Relaxed surfaces of TiSnSb (Fddd)

Miller indices refer to the conventional cell with roughly a = 5.4 Å, b = 9.7 Å, c = 19.2 Å. A slab's termination, or an adsorbate's site, needn't be the most stable one. Unless it was free, the lattice is the bulk crystal's, which may come from another functional.

A (011) slab with Sb4Sn8 beyond the crystal's formula (Sb12Sn16Ti8), relaxed in PBEsol:
36
Lattice="5.4277 0 0 0 10.8013 0 0 0 26.2612" pbc="T T F"
Sn 2.311 5.11 7.101
Sn 0.403 10.511 7.101
Sn 2.456 2.057 7.396
Sn 0.258 7.458 7.396
Sb 5.036 3.988 7.996
Sb 3.106 9.389 7.996
Sb 4.737 1.332 9.542
Sb 3.405 6.733 9.542
Ti 2.012 0.501 9.869
Ti 0.702 5.902 9.869
Sn 2.008 3.396 10.244
Sn 0.706 8.797 10.244
Sn 4.714 4.123 11.652
Sn 3.428 9.524 11.652
Ti 3.375 1.605 12.052
Ti 4.767 7.006 12.052
Sb 0.677 0.782 12.488
Sb 2.037 6.183 12.488
Sb 2.037 3.503 13.773
Sb 0.677 8.904 13.773
Ti 4.767 2.68 14.209
Ti 3.375 8.081 14.209
Sn 3.428 0.162 14.609
Sn 4.714 5.563 14.609
Sn 0.706 0.889 16.018
Sn 2.008 6.29 16.018
Ti 0.702 3.784 16.393
Ti 2.012 9.185 16.393
Sb 3.405 2.953 16.719
Sb 4.737 8.354 16.719
Sb 3.106 0.297 18.265
Sb 5.036 5.698 18.265
Sn 0.258 2.228 18.865
Sn 2.456 7.629 18.865
Sn 2.311 4.576 19.16
Sn 0.403 9.976 19.16

A (011) slab with Sb4Sn4 beyond the crystal's formula (Sb12Sn12Ti8), relaxed in PBEsol:
32
Lattice="5.4277 0 0 0 10.8013 0 0 0 26.2612" pbc="T T F"
Sn 2.14 2.577 7.596
Sn 0.574 7.978 7.596
Sb 4.82 3.936 8.154
Sb 3.321 9.337 8.154
Sb 4.795 1.277 9.48
Sb 3.347 6.678 9.48
Ti 2.081 0.483 9.798
Ti 0.633 5.883 9.798
Sn 2.019 3.422 10.389
Sn 0.694 8.823 10.389
Sn 4.717 4.102 11.632
Sn 3.425 9.503 11.632
Ti 3.398 1.594 12.047
Ti 4.744 6.994 12.047
Sb 0.678 0.777 12.45
Sb 2.036 6.178 12.45
Sb 2.036 3.508 13.811
Sb 0.678 8.909 13.811
Ti 4.744 2.692 14.214
Ti 3.398 8.092 14.214
Sn 3.425 0.183 14.629
Sn 4.717 5.584 14.629
Sn 0.694 0.863 15.872
Sn 2.019 6.264 15.872
Ti 0.633 3.803 16.464
Ti 2.081 9.203 16.464
Sb 3.347 3.008 16.782
Sb 4.795 8.409 16.782
Sb 3.321 0.349 18.107
Sb 4.82 5.75 18.107
Sn 0.574 1.708 18.665
Sn 2.14 7.109 18.665

A (011) slab with Sb4Sn6 beyond the crystal's formula (Sb12Sn14Ti8), relaxed in PBEsol:
34
Lattice="5.4277 0 0 0 10.8013 0 0 0 29.1144" pbc="T T F"
Sn 1.441 8.284 8.213
Sn 3.476 10.279 8.946
Sn 5.117 4.485 8.974
Sb 2.426 5.877 9.382
Sb 0.673 0.82 9.511
Sb 0.556 8.906 10.912
Sb 2.127 3.286 11.054
Ti 3.302 8.025 11.125
Ti 4.834 2.653 11.29
Sn 4.78 5.608 11.728
Sn 3.387 0.204 11.801
Sn 2.023 6.262 13.021
Sn 0.699 0.888 13.161
Ti 2.02 9.168 13.424
Ti 0.683 3.772 13.493
Sb 3.411 2.958 13.941
Sb 4.723 8.354 13.887
Sb 3.419 0.276 15.227
Sb 4.73 5.672 15.173
Ti 2.03 4.857 15.621
Ti 0.694 10.262 15.691
Sn 2.014 7.741 15.953
Sn 0.691 2.367 16.094
Sn 4.755 8.425 17.313
Sn 3.362 3.022 17.386
Ti 3.308 5.976 17.825
Ti 4.839 0.605 17.99
Sb 0.587 5.344 18.06
Sb 2.157 10.525 18.202
Sb 2.041 7.809 19.604
Sb 0.287 2.753 19.733
Sn 3.024 4.144 20.14
Sn 4.666 9.152 20.168
Sn 1.272 0.345 20.902

A (011) slab with Sn4 beyond the crystal's formula (Sb8Sn12Ti8), relaxed in PBEsol:
28
Lattice="5.4277 0 0 0 10.8013 0 0 0 24.7008" pbc="T T F"
Sn 0.3 0.48 7.704
Sn 2.414 5.881 7.704
Sb 1.87 3.163 8.655
Sb 0.844 8.563 8.655
Ti 4.602 2.63 9.148
Ti 3.539 8.031 9.148
Sn 3.307 0.128 9.465
Sn 4.834 5.528 9.465
Sn 0.617 0.857 10.865
Sn 2.097 6.258 10.865
Ti 0.64 3.754 11.278
Ti 2.074 9.155 11.278
Sb 3.343 2.949 11.696
Sb 4.798 8.35 11.696
Sb 3.343 0.28 13.005
Sb 4.798 5.68 13.005
Ti 2.074 4.875 13.423
Ti 0.64 10.276 13.423
Sn 0.617 2.372 13.836
Sn 2.097 7.772 13.836
Sn 3.307 3.101 15.236
Sn 4.834 8.502 15.236
Ti 4.602 0.598 15.553
Ti 3.539 5.999 15.553
Sb 1.87 0.066 16.045
Sb 0.844 5.467 16.045
Sn 0.3 2.749 16.997
Sn 2.414 8.149 16.997

A (011) slab with Sb8Ti4 beyond the crystal's formula (Sb16Sn8Ti12), relaxed in PBEsol:
36
Lattice="5.4277 0 0 0 10.8013 0 0 0 26.3455" pbc="T T F"
Sb 4.525 0.725 7.411
Sb 3.617 6.125 7.411
Ti 1.881 0.45 7.86
Ti 0.833 5.851 7.86
Sb 1.984 3.236 8.002
Sb 0.73 8.637 8.002
Sn 4.809 4.008 9.482
Sn 3.333 9.409 9.482
Ti 3.294 1.586 9.91
Ti 4.848 6.987 9.91
Sb 0.625 0.758 10.414
Sb 2.089 6.159 10.414
Sb 2.014 3.503 11.685
Sb 0.7 8.904 11.685
Ti 4.723 2.664 12.087
Ti 3.418 8.065 12.087
Sn 3.36 0.176 12.474
Sn 4.782 5.577 12.474
Sn 0.646 0.881 13.872
Sn 2.068 6.281 13.872
Ti 0.704 3.793 14.258
Ti 2.01 9.194 14.258
Sb 3.414 2.954 14.661
Sb 4.727 8.355 14.661
Sb 3.339 0.299 15.932
Sb 4.803 5.699 15.932
Ti 2.134 4.871 16.435
Ti 0.58 10.272 16.435
Sn 0.619 2.449 16.863
Sn 2.095 7.85 16.863
Sb 3.444 3.221 18.344
Sb 4.697 8.622 18.344
Ti 4.595 0.607 18.486
Ti 3.546 6.007 18.486
Sb 1.811 0.332 18.935
Sb 0.903 5.733 18.935

A (011) slab with Sb6Sn4 beyond the crystal's formula (Sb22Sn20Ti16), relaxed in PBEsol:
58
Lattice="10.8013 0 0 0 10.8554 0 0 0 26.2612" pbc="T T F"
Sn 1.496 4.83 7.618
Sn 1.481 10.259 7.635
Sb 2.917 7.494 8.128
Sb 2.814 2.073 8.209
Sb 8.306 6.174 8.494
Sb 0.02 1.963 9.405
Sb 0.253 7.45 9.45
Sb 5.531 6.001 9.544
Sb 5.413 0.59 9.615
Ti 10.231 4.745 9.826
Ti 4.756 3.31 9.857
Ti 4.769 8.739 9.854
Ti 10.287 10.159 9.889
Sn 7.68 8.873 10.13
Sn 7.731 3.397 10.195
Sn 2.364 4.732 10.406
Sn 2.383 10.162 10.411
Sn 8.435 0.678 11.613
Sn 8.469 6.19 11.616
Sn 3.037 2.025 11.707
Sn 3.021 7.437 11.667
Ti 0.553 0.654 12.045
Ti 5.945 2.024 12.023
Ti 5.917 7.469 12.043
Ti 0.544 6.093 12.052
Sb 10.527 3.374 12.393
Sb 5.138 4.738 12.474
Sb 10.518 8.811 12.453
Sb 5.137 10.174 12.523
Sb 7.836 3.395 13.739
Sb 2.455 4.758 13.808
Sb 7.835 8.831 13.787
Sb 2.447 10.195 13.868
Ti 7.029 0.69 14.238
Ti 1.619 2.06 14.216
Ti 7.056 6.101 14.219
Ti 1.628 7.476 14.209
Sn 9.936 0.689 14.554
Sn 4.539 2.036 14.648
Sn 9.952 6.132 14.594
Sn 4.504 7.38 14.646
Sn 10.591 3.407 15.85
Sn 10.609 8.837 15.855
Sn 5.294 4.696 16.131
Sn 5.242 10.172 16.067
Ti 2.687 3.41 16.372
Ti 8.204 4.83 16.408
Ti 2.742 8.824 16.435
Ti 8.217 10.259 16.405
Sb 7.56 2.124 16.646
Sb 7.442 7.568 16.717
Sb 1.919 6.119 16.812
Sb 2.152 0.751 16.856
Sb 4.667 7.395 17.767
Sb 10.159 0.641 18.052
Sb 10.057 6.076 18.134
Sn 0.691 3.31 18.626
Sn 0.676 8.739 18.643

A (011) slab with Sb2Sn4 beyond the crystal's formula (Sb10Sn12Ti8), relaxed in PBEsol:
30
Lattice="5.4277 0 0 0 10.8013 0 0 0 26.3455" pbc="T T F"
Sb 0.453 8.253 7.839
Sn 4.665 5.518 8.34
Sn 3.785 10.568 8.405
Sn 0.881 0.952 9.491
Sn 2.08 6.244 9.54
Ti 0.746 3.736 9.948
Ti 1.969 9.145 9.949
Sb 3.431 3.012 10.276
Sb 4.635 8.42 10.519
Sb 4.751 5.596 11.589
Sb 3.356 0.348 11.65
Ti 1.999 4.803 12.15
Ti 0.706 10.223 12.125
Sn 0.71 2.299 12.436
Sn 1.978 7.723 12.497
Sn 3.45 3.079 13.849
Sn 4.718 8.502 13.909
Ti 4.722 0.579 14.22
Ti 3.428 5.998 14.196
Sb 2.072 10.454 14.695
Sb 0.677 5.205 14.756
Sb 0.793 2.382 15.827
Sb 1.997 7.79 16.069
Ti 3.459 1.656 16.397
Ti 4.682 7.066 16.398
Sn 3.348 4.558 16.805
Sn 4.547 9.849 16.854
Sn 1.643 0.233 17.94
Sn 0.763 5.283 18.005
Sb 4.975 2.548 18.507

A (011) slab with Sb2Sn6 beyond the crystal's formula (Sb18Sn22Ti16), relaxed in PBEsol:
56
Lattice="10.8013 0 0 0 10.8554 0 0 0 24.7008" pbc="T T F"
Sb 0.609 10.75 7.511
Sn 5.856 3.013 7.73
Sn 0.463 5.156 7.734
Sn 5.921 8.559 7.772
Sb 8.559 4.578 8.643
Sb 3.121 8.971 8.635
Sb 3.144 3.553 8.669
Sb 8.716 10.028 8.651
Ti 2.603 0.823 9.129
Ti 8.025 1.878 9.138
Ti 8.077 7.332 9.122
Ti 2.641 6.254 9.153
Sn 5.536 0.548 9.432
Sn 0.123 2.07 9.495
Sn 5.546 6.052 9.455
Sn 0.157 7.552 9.492
Sn 6.26 3.333 10.862
Sn 0.87 4.81 10.882
Sn 6.303 8.767 10.891
Sn 0.847 10.238 10.887
Ti 9.157 3.352 11.269
Ti 3.764 4.784 11.278
Ti 9.178 8.784 11.264
Ti 3.742 10.206 11.263
Sb 8.323 0.62 11.698
Sb 2.939 2.078 11.696
Sb 8.367 6.065 11.686
Sb 2.972 7.507 11.707
Sb 5.658 0.634 12.994
Sb 0.263 2.076 13.014
Sb 5.69 6.063 13.004
Sb 0.306 7.521 13.003
Ti 4.866 3.357 13.423
Ti 10.274 4.79 13.432
Ti 4.887 8.791 13.438
Ti 10.252 10.213 13.437
Sn 7.76 3.332 13.819
Sn 2.37 4.808 13.839
Sn 7.783 8.759 13.814
Sn 2.327 10.23 13.81
Sn 8.472 0.589 15.209
Sn 3.083 2.09 15.246
Sn 8.506 6.071 15.206
Sn 3.094 7.594 15.269
Ti 5.988 1.887 15.548
Ti 0.552 0.809 15.579
Ti 0.604 6.263 15.562
Ti 6.026 7.319 15.572
Sb 5.485 4.589 16.032
Sb 0.07 3.564 16.058
Sb 10.714 8.969 16.05
Sb 5.508 10.026 16.066
Sn 2.708 10.438 16.929
Sn 8.166 2.986 16.967
Sn 2.773 5.129 16.971
Sb 8.021 8.247 17.19

A (011) slab with Sb2Sn2 beyond the crystal's formula (Sb10Sn10Ti8), relaxed in PBEsol:
28
Lattice="5.4277 0 0 0 10.8013 0 0 0 26.2612" pbc="T T F"
Sn 0.514 1.378 7.605
Sb 3.325 2.775 8.207
Sb 3.465 -0.001 9.427
Sb 4.875 5.394 9.633
Ti 2.158 4.761 9.855
Ti 0.721 10.231 9.903
Sn 1.983 7.668 10.193
Sn 0.681 2.356 10.35
Sn 4.723 8.418 11.599
Sn 3.4 3.011 11.69
Ti 3.414 5.923 12.029
Ti 4.782 0.546 12.05
Sb 2.058 10.523 12.434
Sb 0.712 5.148 12.52
Sb 2.002 7.825 13.741
Sb 0.656 2.45 13.828
Ti 3.36 1.626 14.211
Ti 4.728 7.05 14.232
Sn 4.742 9.963 14.571
Sn 3.418 4.555 14.662
Sn 2.033 10.617 15.911
Sn 0.731 5.305 16.068
Ti 1.993 2.742 16.358
Ti 0.556 8.213 16.406
Sb 3.266 7.58 16.628
Sb 4.677 2.173 16.834
Sb 4.816 10.199 18.054
Sn 2.199 0.794 18.656

A (011) slab with Sn8 beyond the crystal's formula (Sb8Sn16Ti8), relaxed in PBEsol:
32
Lattice="5.4277 0 0 0 10.8013 0 0 0 25.4995" pbc="T T F"
Sn 2.001 0.48 7.128
Sn 0.712 5.88 7.128
Sn 2.024 3.401 7.894
Sn 0.69 8.801 7.894
Sn 4.68 4.116 9.146
Sn 3.462 9.517 9.146
Ti 3.374 1.571 9.526
Ti 4.767 6.971 9.526
Sb 0.639 0.759 9.935
Sb 2.074 6.16 9.935
Sb 2.036 3.479 11.235
Sb 0.678 8.88 11.235
Ti 4.724 2.647 11.688
Ti 3.418 8.048 11.688
Sn 3.388 0.168 12.063
Sn 4.753 5.568 12.063
Sn 0.674 0.889 13.436
Sn 2.04 6.29 13.436
Ti 0.704 3.81 13.811
Ti 2.01 9.21 13.811
Sb 3.392 2.978 14.265
Sb 4.75 8.379 14.265
Sb 3.353 0.298 15.565
Sb 4.788 5.698 15.565
Ti 2.054 4.887 15.974
Ti 0.66 10.287 15.974
Sn 0.748 2.341 16.353
Sn 1.966 7.742 16.353
Sn 3.403 3.056 17.606
Sn 4.738 8.457 17.606
Sn 4.715 0.577 18.372
Sn 3.426 5.978 18.372
